Relaxed structures from a DFT study of these cases:
- LaErO3 (Pnma)
- perovskite LaErO3; stress-free
- ilmenite-type LaErO3; stress-free
- 4H hexagonal LaErO3; stress-free

They can include metastable forms, forms that only their symmetry keeps from distorting, and reference structures, such as a clean host or a free molecule. Many lattices were held, and may come from another functional. Learned potentials proposed many of the starting structures, and made any amorphous part.

A crystal, started in the perovskite structure (LaErO3), relaxed in PBEsol with the lattice free:
{"group": "Pnma", "cell": {"a": 6.006, "b": 8.388, "c": 5.81}, "sites": [["Er", "4b", 0, 0, 0.5], ["La", "4c", 0.0501, 0.25, 0.9838], ["O", "4c", 0.0562, 0.75, 0.6269], ["O", "8d", 0.1958, 0.568, 0.1942]]}

A crystal, started in the perovskite structure (LaErO3), relaxed in r2SCAN+rVV10 with the lattice free:
{"group": "Pnma", "cell": {"a": 6.03, "b": 8.404, "c": 5.834}, "sites": [["Er", "4b", 0, 0, 0.5], ["La", "4c", 0.0495, 0.25, 0.9854], ["O", "4c", 0.054, 0.75, 0.6242], ["O", "8d", 0.1946, 0.5657, 0.1927]]}

A crystal, started in the perovskite structure (LaErO3), relaxed in LDA with the lattice free:
{"group": "Pnma", "cell": {"a": 5.963, "b": 8.304, "c": 5.769}, "sites": [["Er", "4b", 0, 0, 0.5], ["La", "4c", 0.0514, 0.25, 0.9837], ["O", "4c", 0.0554, 0.75, 0.6265], ["O", "8d", 0.1962, 0.5678, 0.1946]]}

A crystal, started in the ilmenite structure (LaErO3), relaxed in PBEsol with the lattice free:
{"group": "R-3", "cell": {"a": 5.905, "c": 15.29}, "sites": [["Er", "6c", 0, 0, 0.1468], ["La", "6c", 0, 0, 0.3672], ["O", "18f", 0.0233, 0.7234, 0.753]]}

A crystal, started in the ilmenite structure (LaErO3), loosely relaxed in r2SCAN+rVV10 with the lattice free:
{"group": "R-3", "cell": {"a": 5.924, "c": 15.359}, "sites": [["Er", "6c", 0, 0, 0.1468], ["La", "6c", 0, 0, 0.3678], ["O", "18f", 0.0244, 0.7231, 0.7533]]}

A crystal, started in the ilmenite structure (LaErO3), loosely relaxed in LDA with the lattice free:
{"group": "R-3", "cell": {"a": 5.865, "c": 15.1}, "sites": [["Er", "6c", 0, 0, 0.1463], ["La", "6c", 0, 0, 0.3678], ["O", "18f", 0.0246, 0.7253, 0.7529]]}

A crystal, started in the hexagonal perovskite structure (4 Er, 4 La and 12 O atoms), relaxed in PBEsol with the lattice free:
20
Lattice="2.8537 5.3074 0.0778 5.7616 -0.0314 0.7902 -1.3194 0.6157 -10.0185" pbc="T T T"
La 1.649 5.85 -9.822
O 4.939 5.362 -9.081
Er 1.726 2.17 -8.305
O 1.996 4.364 -8.013
O 3.68 1.783 -7.22
La 4.323 4.068 -7.113
O 0.868 1.134 -6.55
La 4.292 0.42 -5.402
O 5.649 3.792 -5.163
O 2.745 4.008 -5.21
Er 1.259 2.474 -4.767
O 2.404 0.815 -3.916
Er 4.169 4.192 -3.558
O 5.17 2.335 -2.793
O 2.111 3.37 -2.572
La 3.121 1.401 -1.718
O 4.621 4.744 -1.447
Er 6.006 3.227 -0.651
O 4.591 1.801 0.068
O 1.553 1.94 0.072

A crystal, started in the hexagonal perovskite structure (4 Er, 4 La and 12 O atoms), loosely relaxed in r2SCAN+rVV10 with the lattice free:
20
Lattice="2.8749 5.3047 0.0623 5.7928 -0.0274 0.7876 -1.3169 0.6386 -10.0511" pbc="T T T"
La 1.673 5.844 -9.879
O 4.967 5.39 -9.144
Er 1.748 2.192 -8.335
O 2.011 4.382 -8.046
O 3.704 1.792 -7.249
La 4.374 4.078 -7.161
O 0.888 1.157 -6.58
La 4.329 0.456 -5.407
O 5.688 3.808 -5.194
O 2.773 4.007 -5.236
Er 1.269 2.484 -4.802
O 2.404 0.836 -3.926
Er 4.194 4.202 -3.588
O 5.196 2.309 -2.845
O 2.132 3.418 -2.561
La 3.149 1.402 -1.722
O 4.662 4.734 -1.477
Er 6.049 3.228 -0.666
O 4.62 1.819 0.067
O 1.56 1.951 0.086

A crystal, started in the hexagonal perovskite structure (4 Er, 4 La and 12 O atoms), loosely relaxed in LDA with the lattice free:
20
Lattice="2.8375 5.253 0.0606 5.7162 -0.0266 0.7788 -1.3022 0.6353 -9.9179" pbc="T T T"
La 1.638 5.81 -9.745
O 4.897 5.368 -9.038
Er 1.706 2.184 -8.207
O 1.988 4.356 -7.942
O 3.652 1.78 -7.152
La 4.313 4.045 -7.081
O 0.883 1.119 -6.476
La 4.271 0.441 -5.338
O 2.74 3.965 -5.186
O 5.622 3.75 -5.135
Er 1.267 2.456 -4.717
O 2.392 0.805 -3.87
Er 4.144 4.151 -3.546
O 5.137 2.313 -2.767
O 2.105 3.343 -2.57
La 3.102 1.386 -1.687
O 4.581 4.704 -1.455
Er 5.961 3.201 -0.671
O 4.55 1.818 0.086
O 1.528 1.95 0.078
